Relaxed structures: P-43m Cu3NbSe4(110) on Pm-3m SrTiO3(110)

1 cell of Cu3NbSe4(110) on 2 of SrTiO3(110), with [001] along [1-10]; the film is strained by −1.8% and −1.8% in the plane and +1.4% along its normal. The learned potential PET-MAD placed the film on the substrate, for up to three pairs of terminations. DFT then relaxed up to 6 Å on each side of the interface, with the rest of the substrate held and the rest of the film rigid, and the same atoms of each slab alone.

The interface (18 Cu, 6 Nb, 42 O, 24 Se, 14 Sr and 14 Ti atoms), relaxed in r2SCAN+rVV10:
118
Lattice="0 5.5182 0 -7.804 0 0 0 0 57.6" pbc="T T F"
O -5.85 4.438 6.698
O -1.948 4.438 6.698
O -7.802 2.602 7.604
O -3.9 2.602 7.604
Ti -5.852 3.034 7.727
Ti -1.95 3.034 7.727
Sr -7.802 0.075 7.78
Sr -3.901 0.075 7.78
O -5.852 1.203 9.017
O -1.95 1.203 9.017
O -5.854 3.964 9.277
O -1.952 3.964 9.277
Ti -5.851 0.065 10.504
Ti -1.949 0.065 10.504
O -3.902 5.502 10.512
O 0 5.502 10.512
Sr -7.803 2.793 10.55
Sr -3.901 2.793 10.55
O -5.853 1.38 11.897
O -1.951 1.38 11.897
O -5.853 4.139 11.897
O -1.951 4.139 11.897
Sr -3.902 0 13.276
Sr 0 0 13.276
Ti -5.853 2.759 13.276
O -3.902 2.759 13.276
Ti -1.951 2.759 13.276
O 0 2.759 13.276
O -5.853 1.38 14.656
O -1.951 1.38 14.656
O -5.853 4.139 14.656
O -1.951 4.139 14.656
Ti -5.853 0 16.036
O -3.902 0 16.036
Ti -1.951 0 16.036
O 0 0 16.036
Sr -3.902 2.759 16.036
Sr 0 2.759 16.036
O -5.853 1.38 17.415
O -1.951 1.38 17.415
O -5.853 4.139 17.415
O -1.951 4.139 17.415
Sr -3.902 0 18.795
Sr 0 0 18.795
Ti -5.853 2.759 18.795
O -3.902 2.759 18.795
Ti -1.951 2.759 18.795
O 0 2.759 18.795
O -5.877 4.167 20.129
O -1.931 4.163 20.095
O -1.917 1.406 20.244
O -5.889 1.419 20.254
O -3.913 5.512 21.444
Sr -3.882 2.724 21.488
Sr -0.039 2.784 21.487
Ti -5.847 0.029 21.55
Ti -1.993 0.01 21.593
O -7.792 5.459 21.631
O -2.053 3.876 22.709
O -5.716 3.95 22.783
O -5.784 1.111 23.149
O -2.038 1.079 23.11
O -7.797 2.636 24.061
Ti -5.85 2.863 24.189
Sr -0.018 0.003 24.253
Ti -1.971 2.926 24.296
O -3.911 2.567 24.452
Sr -3.919 5.49 24.507
O -1.907 4.348 25.297
O -6.004 4.144 25.496
Se -0.944 1.681 26.8
Cu -7.079 3.419 26.89
Nb -1.312 3.171 28.726
Se -3.311 4.537 28.67
Cu -1.36 0.406 28.832
Se -7.135 4.625 28.909
Cu -3.327 3.275 30.724
Se -5.261 1.798 30.775
Se -1.407 1.809 30.776
Cu -7.251 3.183 30.827
Cu -5.253 0.444 32.787
Nb -5.251 3.197 32.784
Se -7.254 4.61 32.786
Se -3.251 4.602 32.784
Se -5.247 1.804 34.8
Se -1.343 1.805 34.802
Cu -7.197 3.235 34.8
Cu -3.297 3.235 34.802
Cu -1.351 0.444 36.819
Nb -1.349 3.197 36.816
Se -7.153 4.602 36.816
Se -3.352 4.61 36.818
Se -5.245 1.805 38.834
Se -1.345 1.804 38.832
Cu -7.199 3.235 38.834
Cu -3.295 3.235 38.832
Nb -5.251 3.197 40.849
Se -7.254 4.61 40.85
Se -3.251 4.602 40.848
Cu -5.253 0.444 40.851
Se -5.247 1.804 42.864
Se -1.343 1.805 42.867
Cu -7.197 3.235 42.864
Cu -3.297 3.235 42.866
Cu -1.351 0.444 44.883
Nb -1.349 3.197 44.881
Se -7.153 4.602 44.88
Se -3.352 4.61 44.882
Se -5.291 1.82 46.934
Se -1.351 1.802 46.889
Cu -3.327 3.202 46.864
Cu -7.219 3.283 46.921
Se -3.194 4.617 48.818
Cu -5.218 0.448 48.926
Se -7.224 4.617 48.932
Nb -5.273 3.209 48.952
Cu -3.16 2.962 50.453
Se -5.064 1.758 50.95

The strained slab of P-43m Cu3NbSe4(110) alone (18 Cu, 6 Nb and 24 Se atoms), relaxed in r2SCAN+rVV10:
48
Lattice="0 5.5182 0 -7.804 0 0 0 0 38.4" pbc="T T F"
Se -1.214 1.766 7.088
Cu -7.143 3.026 7.547
Cu -1.368 0.445 9.111
Nb -1.422 3.202 9.092
Se -3.378 4.613 9.09
Se -7.15 4.619 9.228
Se -5.311 1.806 11.142
Se -1.448 1.804 11.116
Cu -3.368 3.281 11.106
Cu -7.3 3.196 11.17
Cu -5.31 0.45 13.154
Nb -5.308 3.203 13.151
Se -7.311 4.615 13.152
Se -3.307 4.608 13.151
Se -5.304 1.81 15.167
Se -1.4 1.811 15.169
Cu -7.254 3.241 15.166
Cu -3.354 3.241 15.169
Cu -1.408 0.45 17.186
Nb -1.406 3.203 17.183
Se -7.209 4.608 17.183
Se -3.409 4.615 17.184
Se -5.302 1.811 19.201
Se -1.402 1.81 19.199
Cu -7.256 3.241 19.201
Cu -3.352 3.241 19.198
Cu -5.31 0.45 21.218
Nb -5.308 3.203 21.215
Se -7.311 4.615 21.217
Se -3.307 4.608 21.215
Se -5.304 1.81 23.231
Se -1.4 1.811 23.233
Cu -7.254 3.241 23.231
Cu -3.354 3.241 23.233
Cu -1.408 0.45 25.25
Nb -1.406 3.203 25.247
Se -7.209 4.608 25.247
Se -3.409 4.615 25.249
Cu -3.384 3.208 27.231
Se -5.348 1.826 27.301
Se -1.407 1.808 27.256
Cu -7.276 3.289 27.288
Se -3.251 4.623 29.184
Cu -5.274 0.454 29.292
Nb -5.33 3.215 29.319
Se -7.28 4.622 29.299
Cu -3.217 2.968 30.819
Se -5.121 1.763 31.317
